Relaxed surfaces of Pd4Cu3 (C2/m)

Miller indices refer to the conventional cell with roughly a = 12.7 Å, b = 2.7 Å, c = 6.6 Å, beta = 117.0°. A slab's termination, or an adsorbate's site, needn't be the most stable one. Unless it was free, the lattice is the bulk crystal's, which may come from another functional.

A (401) slab (15 Cu and 20 Pd atoms), relaxed in r2SCAN with the first 7 atoms held:
35
Lattice="2.6665 0 0 -1.3333 16.7716 0 0 0 23.1862" pbc="T T F"
Pd 1.333 4.981 11.463
Cu 1.333 9.538 11.514
Pd 1.333 14.289 11.493
Cu 0 0 11.593
Pd 0 2.482 11.693
Cu 0 7.234 11.672
Pd 0 11.791 11.724
Cu 0 4.959 7.194
Pd 0 9.699 7.158
Pd 0 0.465 7.28
Cu 1.333 2.713 7.308
Cu 0 12.241 7.34
Pd 0 14.771 7.294
Pd 1.333 7.189 7.472
Pd 0 3.618 9.31
Pd 1.333 11.109 9.299
Cu 1.333 15.635 9.34
Cu 0 6.104 9.449
Pd 0 8.616 9.534
Cu 0 13.398 9.478
Pd 1.333 1.136 9.622
Pd 0 15.635 13.565
Cu 1.333 3.373 13.709
Pd 1.333 8.155 13.652
Cu 1.333 10.668 13.738
Cu 0 1.137 13.846
Pd 0 5.662 13.887
Pd 1.333 13.153 13.876
Pd 0 9.582 15.714
Cu 1.333 4.531 15.846
Pd 1.333 2.001 15.892
Cu 0 14.059 15.878
Pd 1.333 16.307 15.906
Pd 1.333 7.072 16.028
Cu 1.333 11.812 15.992

A (001) slab (9 Cu and 12 Pd atoms), relaxed in r2SCAN with the first 9 atoms held:
21
Lattice="2.6665 0 0 -1.3333 6.2663 0 0 0 30.3583" pbc="T T F"
Pd 1.333 0.578 11.649
Pd 0 2.75 12.925
Pd 1.333 5.194 13.539
Cu 1.333 0.974 14.327
Cu 1.333 3.328 15.179
Cu 1.333 5.682 16.031
Pd 1.333 1.462 16.819
Pd 0 3.906 17.434
Pd 1.333 6.079 18.709
Pd 0 5.706 7.326
Pd 0 1.827 7.682
Cu 1.333 3.848 8.514
Cu 0 0.01 9.443
Cu 0 2.343 10.188
Pd 1.333 4.378 11.03
Pd 1.333 2.278 19.328
Cu 0 4.313 20.17
Cu 1.333 0.38 20.915
Cu 1.333 2.808 21.845
Pd 0 4.83 22.676
Pd 0 0.951 23.032

A (20-3) slab (15 Cu and 20 Pd atoms), relaxed in r2SCAN with the first 7 atoms held:
35
Lattice="2.6665 0 0 1.3333 16.8828 0 0 0 23.3225" pbc="T T F"
Pd 1.333 12.311 11.434
Pd 2.667 0.413 11.628
Cu 1.333 2.606 11.667
Cu 1.333 5.109 11.661
Cu 1.333 7.612 11.655
Pd 2.667 9.805 11.694
Pd 2.667 14.789 11.888
Pd 1.333 4.759 7.33
Pd 2.667 7.274 7.261
Pd 2.667 12.122 7.273
Cu 2.667 0.042 7.412
Cu 1.333 14.325 7.443
Cu 2.667 2.554 7.456
Pd 1.333 9.699 7.615
Pd 1.333 1.314 9.3
Pd 1.333 6.28 9.485
Cu 2.667 10.998 9.505
Cu 2.667 13.461 9.476
Pd 1.333 15.677 9.546
Cu 2.667 8.49 9.551
Pd 2.667 3.818 9.742
Pd 2.667 6.4 13.58
Cu 2.667 1.728 13.771
Pd 1.333 3.937 13.837
Pd 2.667 11.423 13.776
Cu 1.333 13.639 13.846
Cu 1.333 16.103 13.818
Pd 1.333 8.904 14.023
Pd 1.333 0.518 15.707
Cu 2.667 7.664 15.866
Cu 2.667 10.176 15.911
Cu 2.667 12.776 15.879
Pd 1.333 5.459 15.993
Pd 1.333 14.978 16.049
Pd 2.667 2.943 16.062

A (31-1) slab (30 Cu and 40 Pd atoms), relaxed in r2SCAN with the first 16 atoms held:
70
Lattice="7.0146 0 0 1.2755 12.3423 0 0 0 25.4443" pbc="T T F"
Cu 2.027 2.095 11.606
Cu 6.172 8.266 11.606
Pd 5.175 3.604 12.653
Pd 0.917 4.292 12.672
Cu 3.324 5.342 12.678
Pd 2.306 9.775 12.653
Pd 5.062 10.463 12.672
Cu 7.469 11.513 12.678
Pd 4.151 0.946 12.773
Pd 6.908 1.633 12.791
Cu 5.889 6.066 12.766
Pd 1.282 7.117 12.773
Pd 4.038 7.805 12.791
Cu 3.019 12.237 12.766
Cu 3.041 3.142 13.839
Cu 7.186 9.313 13.839
Cu 0.238 0.164 7.744
Pd 3.112 1.482 8.083
Pd 5.845 2.209 8.213
Pd 7.32 7.661 8.188
Pd 3.004 8.362 8.228
Cu 1.305 3.266 8.307
Pd 6.321 4.963 8.293
Pd 2.062 5.706 8.295
Cu 8.042 10.151 8.336
Pd 3.499 11.101 8.286
Pd 6.154 11.861 8.255
Cu 3.89 3.986 8.366
Cu 5.505 9.408 8.353
Cu 5.136 7.148 9.287
Cu 1.185 1.173 9.608
Pd 4.131 2.508 10.4
Cu 2.302 4.299 10.447
Pd 1.286 8.715 10.424
Pd 5.941 0.564 10.508
Pd 6.876 3.243 10.466
Cu 4.876 4.999 10.517
Pd 7.27 6.064 10.531
Pd 4.054 9.364 10.466
Cu 6.474 10.475 10.454
Cu 2.062 11.179 10.493
Pd 4.471 12.196 10.538
Pd 3.032 6.74 10.556
Pd 6.181 4.668 14.889
Pd 1.943 5.344 14.913
Cu 4.337 6.41 14.927
Pd 3.272 10.844 14.936
Pd 6.018 11.555 14.906
Cu 0.137 0.23 14.952
Cu 2.739 0.933 14.99
Pd 5.159 2.044 14.978
Pd 0.912 2.693 15.02
Cu 6.911 7.109 14.997
Pd 2.337 8.165 14.978
Pd 5.082 8.9 15.044
Cu 8.028 10.235 15.836
Cu 4.078 4.26 16.157
Cu 1.171 1.257 17.108
Cu 3.708 2 17.091
Pd 7.152 5.703 17.149
Cu 5.323 7.423 17.079
Cu 0.894 8.142 17.137
Pd 5.714 0.307 17.159
Pd 6.209 3.046 17.216
Pd 2.892 6.445 17.151
Pd 3.368 9.199 17.232
Pd 4.335 11.889 17.189
Pd 1.893 3.748 17.256
Pd 6.101 9.926 17.361
Cu 1.961 11.244 17.701

A (30-1) slab (18 Cu and 24 Pd atoms), relaxed in r2SCAN with the first 14 atoms held:
42
Lattice="2.6665 0 0 0 17.748 0 0 0 24.7441" pbc="T T F"
Pd 0 8.869 11.225
Pd 0 1.013 11.258
Cu 0 11.408 11.27
Cu 0 3.715 11.432
Pd 0 14.11 11.444
Cu 1.333 16.435 11.351
Pd 0 6.253 11.477
Pd 1.333 2.515 13.267
Cu 1.333 5.054 13.313
Pd 1.333 12.407 13.301
Cu 0 10.081 13.393
Pd 1.333 7.756 13.486
Cu 1.333 15.109 13.474
Pd 1.333 17.648 13.519
Pd 0 3.903 7.134
Cu 0 6.446 7.242
Cu 1.333 11.341 7.217
Pd 0 13.639 7.265
Pd 0 1.245 7.378
Pd 0 9.089 7.438
Cu 0 16.46 7.421
Cu 1.333 0.032 9.218
Pd 1.333 7.372 9.235
Pd 1.333 15.218 9.173
Cu 0 5.039 9.309
Pd 1.333 2.724 9.367
Cu 1.333 10.08 9.409
Pd 1.333 12.592 9.443
Pd 0 13.925 15.301
Cu 0 16.437 15.335
Cu 1.333 3.729 15.435
Pd 0 6.044 15.377
Pd 0 1.396 15.509
Cu 0 8.737 15.526
Pd 0 11.298 15.571
Cu 1.333 10.057 17.323
Pd 1.333 17.428 17.306
Pd 1.333 7.524 17.366
Cu 1.333 2.323 17.502
Pd 1.333 12.877 17.479
Cu 0 15.176 17.527
Pd 1.333 4.866 17.61

A (10-1) slab (24 Cu and 32 Pd atoms), relaxed in r2SCAN with the first 18 atoms held:
56
Lattice="2.6665 0 0 0 22.407 0 0 0 27.2219" pbc="T T F"
Pd 0 7.496 12.008
Pd 1.333 10.015 11.979
Pd 0 18.699 12.008
Pd 1.333 21.219 11.979
Pd 1.333 5.086 12.744
Pd 1.333 16.289 12.744
Cu 0 2.926 13.125
Cu 0 14.13 13.125
Cu 0 0.471 13.611
Cu 0 11.674 13.611
Cu 0 9.219 14.097
Cu 0 20.422 14.097
Pd 1.333 7.059 14.478
Pd 1.333 18.263 14.478
Pd 1.333 2.13 15.243
Pd 0 4.649 15.214
Pd 1.333 13.333 15.243
Pd 0 15.852 15.214
Cu 0 0.004 7.248
Cu 0 19.917 7.712
Cu 0 8.565 7.844
Pd 1.333 6.418 7.986
Pd 1.333 17.72 7.964
Pd 1.333 1.675 8.761
Pd 0 4.128 8.775
Pd 0 15.409 8.767
Pd 1.333 12.966 8.88
Pd 0 10.537 9.375
Pd 0 21.634 9.551
Cu 1.333 8.309 9.909
Cu 1.333 19.44 9.864
Cu 1.333 5.837 10.377
Cu 1.333 17.037 10.37
Cu 1.333 3.376 10.882
Cu 1.333 14.582 10.894
Pd 0 1.224 11.245
Pd 0 12.397 11.256
Pd 0 10.921 15.977
Pd 0 22.155 15.966
Cu 1.333 8.769 16.34
Cu 1.333 19.97 16.328
Cu 1.333 6.308 16.845
Cu 1.333 17.515 16.851
Cu 1.333 3.836 17.313
Cu 1.333 15.111 17.358
Pd 0 12.918 17.671
Pd 0 1.608 17.847
Pd 1.333 21.586 18.342
Pd 0 8.017 18.446
Pd 1.333 10.47 18.461
Pd 0 19.142 18.455
Pd 1.333 5.727 19.235
Pd 1.333 16.832 19.258
Cu 0 3.58 19.378
Cu 0 14.634 19.51
Cu 0 12.141 19.974

A (010) slab (24 Cu and 32 Pd atoms), relaxed in r2SCAN with the first 28 atoms held:
56
Lattice="6.488 0 0 -0.8128 11.174 0 0 0 23.6128" pbc="T T F"
Cu 0 0 9.807
Pd 2.307 0.921 9.807
Cu 0.306 2.484 9.807
Pd 4.586 4.051 9.807
Pd 1.089 7.123 9.807
Cu 5.369 8.69 9.807
Pd 3.368 10.253 9.807
Pd 4.74 1.536 11.14
Cu 2.531 3.103 11.14
Pd 0.53 4.666 11.14
Cu 2.838 5.587 11.14
Pd 5.145 6.508 11.14
Cu 3.144 8.071 11.14
Pd 0.936 9.638 11.14
Cu 0 0 12.473
Pd 2.307 0.921 12.473
Cu 0.306 2.484 12.473
Pd 4.586 4.051 12.473
Pd 1.089 7.123 12.473
Cu 5.369 8.69 12.473
Pd 3.368 10.253 12.473
Pd 4.74 1.536 13.806
Cu 2.531 3.103 13.806
Pd 0.53 4.666 13.806
Cu 2.838 5.587 13.806
Pd 5.145 6.508 13.806
Cu 3.144 8.071 13.806
Pd 0.936 9.638 13.806
Pd 2.302 0.953 7.154
Pd 4.62 4.006 7.204
Pd 1.056 7.168 7.204
Pd 3.373 10.221 7.154
Cu 0 0 7.393
Cu 0.293 2.455 7.357
Cu 5.383 8.719 7.357
Pd 4.684 1.519 8.395
Pd 0.535 4.697 8.401
Pd 5.14 6.477 8.401
Pd 0.991 9.655 8.395
Cu 2.531 3.119 8.492
Cu 2.838 5.587 8.537
Cu 3.144 8.055 8.492
Cu 0 0 15.076
Cu 0.306 2.468 15.121
Cu 5.369 8.705 15.121
Pd 2.302 0.89 15.211
Pd 4.642 4.068 15.218
Pd 1.034 7.106 15.218
Pd 3.373 10.284 15.211
Cu 2.838 5.587 16.22
Cu 2.545 3.132 16.255
Cu 3.13 8.042 16.255
Pd 4.706 1.581 16.409
Pd 0.969 9.593 16.409
Pd 0.536 4.634 16.459
Pd 5.139 6.54 16.459

A (110) slab (12 Cu and 16 Pd atoms), relaxed in r2SCAN with the first 12 atoms held:
28
Lattice="6.4066 0 0 -2.8737 5.8169 0 0 0 23.9416" pbc="T T F"
Cu 0.676 4.747 10.097
Pd 4.026 1.398 10.46
Cu 2.978 5.543 10.674
Pd -1.603 3.871 10.888
Cu 1.747 0.521 11.251
Pd 2.135 3.176 11.614
Pd -0.267 1.818 12.327
Cu 0.121 4.473 12.691
Pd 3.471 1.124 13.054
Cu 2.423 5.269 13.268
Pd 4.248 3.597 13.481
Cu 1.192 0.247 13.844
Pd 0.821 2.415 7.245
Cu 1.227 5.024 7.732
Pd 4.579 1.671 7.851
Pd -1.059 4.154 8.243
Cu -0.009 0.033 8.265
Cu 2.298 0.814 8.661
Pd 2.762 3.446 8.948
Pd 0.3 2.136 9.772
Pd 1.568 2.859 14.169
Pd 5.513 1.549 14.994
Cu -0.43 4.181 15.281
Pd 2.927 0.84 15.698
Cu 1.877 4.962 15.677
Pd 3.696 3.324 16.091
Cu -2.233 5.787 16.209
Pd 1.047 2.579 16.697

A (20-1) slab (9 Cu and 12 Pd atoms), relaxed in r2SCAN with the first 9 atoms held:
21
Lattice="2.6665 0 0 1.3333 6.6738 0 0 0 29.5824" pbc="T T F"
Pd 1.333 2.242 11.579
Cu 1.333 4.762 12.571
Pd 2.667 0.491 13.392
Pd 2.667 3.058 13.952
Cu 2.667 5.461 14.772
Pd 1.333 1.307 15.764
Cu 2.667 3.549 16.387
Pd 1.333 5.791 17.011
Cu 2.667 1.637 18.003
Cu 1.333 1.248 7.333
Pd 1.333 3.623 7.962
Pd 1.333 6.154 8.506
Cu 2.667 1.924 9.369
Pd 2.667 4.437 10.316
Cu 1.333 6.669 10.95
Pd 2.667 4.055 18.819
Pd 2.667 6.595 19.405
Cu 1.333 2.324 20.116
Pd 1.333 4.915 21.236
Cu 1.333 0.455 21.877
Pd 2.667 2.676 22.236

A (201) slab (12 Cu and 16 Pd atoms), relaxed in r2SCAN with the first 10 atoms held:
28
Lattice="2.6665 0 0 -1.3333 10.8712 0 0 0 27.0044" pbc="T T F"
Pd 0 8.018 11.439
Cu 0 5.566 11.835
Pd 0 3.113 12.231
Pd 1.333 0.71 12.953
Cu 1.333 9.332 13.196
Cu 0 7.105 13.809
Pd 1.333 4.855 14.051
Pd 0 2.453 14.774
Cu 0 0 15.169
Pd 1.333 8.418 15.565
Cu 1.333 7.191 7.28
Pd 0 5.033 7.528
Pd 1.333 2.703 8.028
Cu 1.333 0.282 8.554
Pd 0 8.694 8.835
Pd 1.333 6.269 9.697
Cu 0 3.978 9.868
Cu 1.333 1.819 10.442
Pd 1.333 10.415 10.715
Pd 0 6.022 16.289
Cu 1.333 3.746 16.562
Cu 0 1.588 17.136
Pd 0 10.168 17.307
Pd 1.333 7.743 18.169
Cu 1.333 5.284 18.45
Pd 1.333 2.863 18.976
Pd 0 0.533 19.476
Cu 0 9.246 19.724

A (11-1) slab (15 Cu and 20 Pd atoms), relaxed in r2SCAN with the first 11 atoms held:
35
Lattice="6.4066 0 0 2.9779 6.1196 0 0 0 25.9461" pbc="T T F"
Pd 5.584 4.298 11.118
Pd 0.716 0.278 11.41
Pd 2.916 3.977 12.071
Pd 7.432 6.077 12.362
Cu 2.44 1.588 12.788
Cu 4.742 2.553 12.973
Cu 7.044 3.518 13.158
Pd 5.03 5.149 13.584
Pd 6.567 1.129 13.875
Pd 2.362 4.828 14.536
Pd 3.899 0.808 14.828
Pd 4.013 2.386 7.209
Pd 8.521 4.388 7.516
Cu 6.56 6.109 7.989
Cu 5.812 0.952 8.293
Cu 1.743 1.851 8.3
Pd 6.154 3.485 8.579
Pd 4.268 5.524 8.833
Pd 3.501 3.133 9.64
Pd 7.999 5.206 9.948
Cu 2.976 0.73 10.341
Cu 5.279 1.737 10.615
Cu 7.587 2.673 10.686
Cu 1.896 2.433 15.26
Cu 4.205 3.369 15.331
Cu 6.507 4.376 15.605
Pd 4.463 6.019 15.998
Pd 5.983 1.973 16.306
Pd 8.194 5.702 17.113
Pd 3.329 1.621 17.368
Cu 7.741 3.255 17.646
Cu 3.672 4.154 17.653
Cu 5.901 5.117 17.957
Pd 0.963 0.718 18.43
Pd 5.47 2.72 18.737

A (111) slab (15 Cu and 20 Pd atoms), relaxed in r2SCAN with the first 11 atoms held:
35
Lattice="6.4066 0 0 -2.3188 6.6203 0 0 0 25.0803" pbc="T T F"
Pd 4.026 0.354 10.719
Cu -0.571 5.858 11.103
Cu 0.676 3.577 11.698
Pd 4.803 2.462 12.082
Pd 2.135 1.538 12.478
Cu 2.978 4.084 12.54
Pd 6.139 0.009 12.602
Pd 1.153 5.706 12.998
Cu -1.126 4.59 13.382
Cu 0.121 2.309 13.977
Pd 4.248 1.193 14.361
Pd -0.52 4.901 7.544
Cu 1.737 6.02 7.544
Pd 3.279 4.124 7.957
Pd 0.893 2.569 8.07
Cu 4.068 6.576 8.163
Pd 4.558 1.698 8.319
Cu 2.279 0.48 8.84
Cu 1.198 4.763 9.528
Pd -1.071 3.708 9.822
Pd 2.714 2.768 10.192
Pd 0.283 1.3 10.338
Cu 3.51 5.312 10.333
Pd 1.585 0.246 14.743
Cu 2.445 2.855 14.748
Pd 3.242 5.399 14.889
Pd 0.62 4.459 15.258
Cu 4.758 3.404 15.553
Cu 5.996 1.067 16.24
Pd 1.398 6.469 16.761
Cu 1.888 1.592 16.917
Pd -1.343 5.598 17.01
Pd 2.677 4.043 17.123
Cu 4.219 2.147 17.537
Pd 0.069 3.266 17.536

A (100) slab (9 Cu and 12 Pd atoms), relaxed in r2SCAN with the first 9 atoms held:
21
Lattice="2.6665 0 0 0 6.488 0 0 0 30.1198" pbc="T T F"
Pd 1.333 0.53 11.806
Cu 1.333 2.838 12.727
Pd 1.333 5.145 13.648
Pd 0 1.089 14.263
Cu 1.333 3.144 15.211
Cu 0 5.369 15.83
Pd 1.333 0.936 16.778
Pd 0 3.368 17.393
Cu 0 5.675 18.314
Cu 0 6.434 7.298
Pd 0 2.363 8.007
Pd 1.333 4.722 8.689
Cu 0 0.353 9.637
Cu 1.333 2.532 10.218
Pd 0 4.585 11.199
Pd 0 1.491 19.281
Pd 1.333 3.909 19.783
Cu 0 5.95 20.793
Cu 1.333 1.582 21.527
Pd 0 3.699 22.192
Pd 1.333 5.967 22.982

A (101) slab (15 Cu and 20 Pd atoms), relaxed in r2SCAN with the first 11 atoms held:
35
Lattice="2.6665 0 0 0 16.5168 0 0 0 24.8239" pbc="T T F"
Cu 0 14.61 10.79
Pd 1.333 8.325 11.1
Pd 0 2.322 11.529
Cu 1.333 12.554 11.84
Pd 0 6.118 12.293
Cu 0 0 12.412
Pd 0 10.399 12.531
Cu 1.333 3.963 12.984
Pd 0 14.194 13.295
Pd 1.333 8.192 13.724
Cu 0 1.906 14.034
Pd 0 7.09 7.134
Cu 1.333 0.717 7.594
Cu 0 4.826 8.085
Pd 0 10.856 8.097
Pd 0 15.182 8.287
Cu 1.333 8.709 8.575
Pd 0 2.479 8.838
Pd 1.333 12.99 9.199
Cu 0 6.697 9.632
Pd 1.333 0.29 10.166
Pd 1.333 4.516 10.349
Cu 1.333 10.668 10.274
Pd 1.333 12.001 14.475
Cu 1.333 5.849 14.55
Pd 1.333 16.227 14.658
Cu 0 9.82 15.192
Pd 1.333 3.527 15.625
Pd 0 14.038 15.986
Cu 1.333 7.808 16.249
Pd 0 1.335 16.537
Pd 0 5.661 16.727
Cu 0 11.691 16.739
Cu 1.333 15.8 17.23
Pd 0 9.427 17.69

A (40-1) slab (12 Cu and 16 Pd atoms), relaxed in r2SCAN with the first 12 atoms held:
28
Lattice="2.6665 0 0 1.3333 11.5759 0 0 0 26.096" pbc="T T F"
Cu 2.667 5.174 10.675
Pd 2.667 2.484 10.981
Cu 1.333 0.211 11.482
Pd 1.333 9.515 11.984
Cu 1.333 6.824 12.29
Pd 1.333 4.317 12.693
Pd 1.333 1.788 13.403
Cu 2.667 10.857 13.806
Pd 2.667 8.166 14.112
Cu 1.333 5.894 14.614
Pd 2.667 3.621 15.115
Cu 2.667 0.931 15.421
Pd 2.667 2.132 7.205
Cu 1.333 11.204 7.641
Pd 1.333 8.336 7.952
Cu 2.667 6.068 8.298
Pd 1.333 3.89 8.844
Cu 1.333 1.175 9.169
Pd 2.667 10.208 9.55
Pd 2.667 7.662 10.28
Pd 1.333 10.019 15.816
Pd 1.333 7.473 16.546
Cu 1.333 4.929 16.927
Pd 1.333 2.215 17.252
Cu 2.667 0.037 17.798
Pd 2.667 9.344 18.144
Cu 2.667 6.477 18.455
Pd 2.667 3.973 18.891

A (421) slab (30 Cu and 40 Pd atoms), relaxed in r2SCAN with the first 28 atoms held:
70
Lattice="7.7806 0 0 -0.3219 10.9479 0 0 0 24.6295" pbc="T T F"
Pd 1.806 4.712 10.544
Pd 3.994 2.884 10.56
Cu 4.415 5.332 10.613
Cu 2.689 9.183 10.571
Cu 6.14 1.481 10.654
Pd 7.023 5.951 10.681
Pd 4.836 7.78 10.665
Cu 7.426 3.567 11.706
Pd 0.628 8.215 11.695
Pd 6.221 10.044 11.679
Cu 1.049 10.663 11.747
Pd 3.979 0.335 11.816
Pd 1.792 2.164 11.8
Cu 2.775 6.812 11.789
Pd 5.364 2.599 12.83
Pd 3.177 4.428 12.814
Cu 4.06 8.898 12.841
Cu 7.511 1.196 12.924
Cu 5.786 5.047 12.882
Pd 6.207 7.495 12.935
Pd 0.614 5.667 12.951
Pd -0.189 9.759 13.948
Cu 1.016 3.282 13.975
Pd 1.999 7.931 13.964
Cu 2.42 10.379 14.017
Pd 5.35 0.051 14.085
Pd 3.163 1.879 14.069
Cu 4.145 6.528 14.058
Pd 5.744 8.821 7.2
Pd 3.454 10.624 7.228
Pd 1.196 0.855 7.33
Pd 6.936 2.754 7.269
Cu 6.523 0.279 7.511
Cu 0.13 7.351 7.476
Cu 4.799 4.081 7.569
Pd 2.581 3.115 8.151
Pd 0.405 4.978 8.262
Pd 3.458 8.068 8.308
Cu 1.341 9.449 8.307
Cu 4.812 1.761 8.404
Pd 5.621 6.287 8.371
Cu 3.068 5.584 8.452
Pd 0.452 2.445 9.544
Cu 6.135 3.842 9.532
Cu 1.451 7.098 9.543
Pd 7.044 8.528 9.469
Pd 4.818 10.309 9.466
Pd 2.62 0.646 9.559
Cu -0.245 10.941 9.587
Cu 7.08 4.77 15.043
Cu 1.021 0.92 15.098
Pd 6.704 2.318 15.085
Pd 4.536 4.117 15.07
Cu 5.384 8.613 15.086
Pd 2.016 5.401 15.163
Pd -0.209 7.183 15.161
Cu 2.344 3.002 16.225
Cu 3.766 10.127 16.178
Cu 5.494 6.262 16.322
Pd 3.376 7.643 16.322
Pd 1.214 9.424 16.258
Pd 6.429 10.733 16.367
Pd 4.575 1.648 16.479
Cu 2.357 0.682 17.061
Cu 0.633 4.484 17.119
Cu 6.704 8.36 17.154
Pd 5.96 3.908 17.3
Pd 0.22 2.009 17.36
Pd 3.38 5.086 17.402
Pd 1.09 6.89 17.429

A (310) slab (15 Cu and 20 Pd atoms), relaxed in r2SCAN with the first 11 atoms held:
35
Lattice="6.488 0 0 2.8376 6.8711 0 0 0 24.3966" pbc="T T F"
Pd 7.018 4.57 10.566
Cu 6.794 2.02 10.752
Cu 2.531 3.299 11.476
Pd 2.307 0.749 11.662
Pd 4.586 4.846 12.008
Cu 0 0 12.198
Pd 4.74 2.025 12.388
Pd 7.018 6.122 12.735
Cu 6.794 3.572 12.92
Cu 2.531 4.851 13.644
Pd 2.307 2.301 13.83
Cu 2.546 0.325 7.35
Pd 5.096 4.586 7.351
Pd 4.601 1.766 7.702
Pd 7.537 5.778 8.044
Cu 2.833 3.933 8.135
Pd 6.991 3.001 8.318
Cu 0.281 0.472 8.534
Cu 2.506 1.795 9.328
Pd 5.105 6.065 9.529
Pd 4.612 3.287 9.874
Cu 2.813 5.404 10.121
Pd 4.725 0.478 10.211
Pd 4.6 6.393 14.186
Cu 6.513 1.467 14.276
Pd 4.714 3.584 14.522
Pd 4.22 0.806 14.867
Cu 6.82 5.076 15.069
Cu 9.045 6.399 15.862
Pd 2.335 3.87 16.079
Cu 6.493 2.938 16.261
Pd 1.789 1.093 16.352
Pd 4.725 5.105 16.695
Pd 4.23 2.286 17.045
Cu 6.779 6.546 17.046
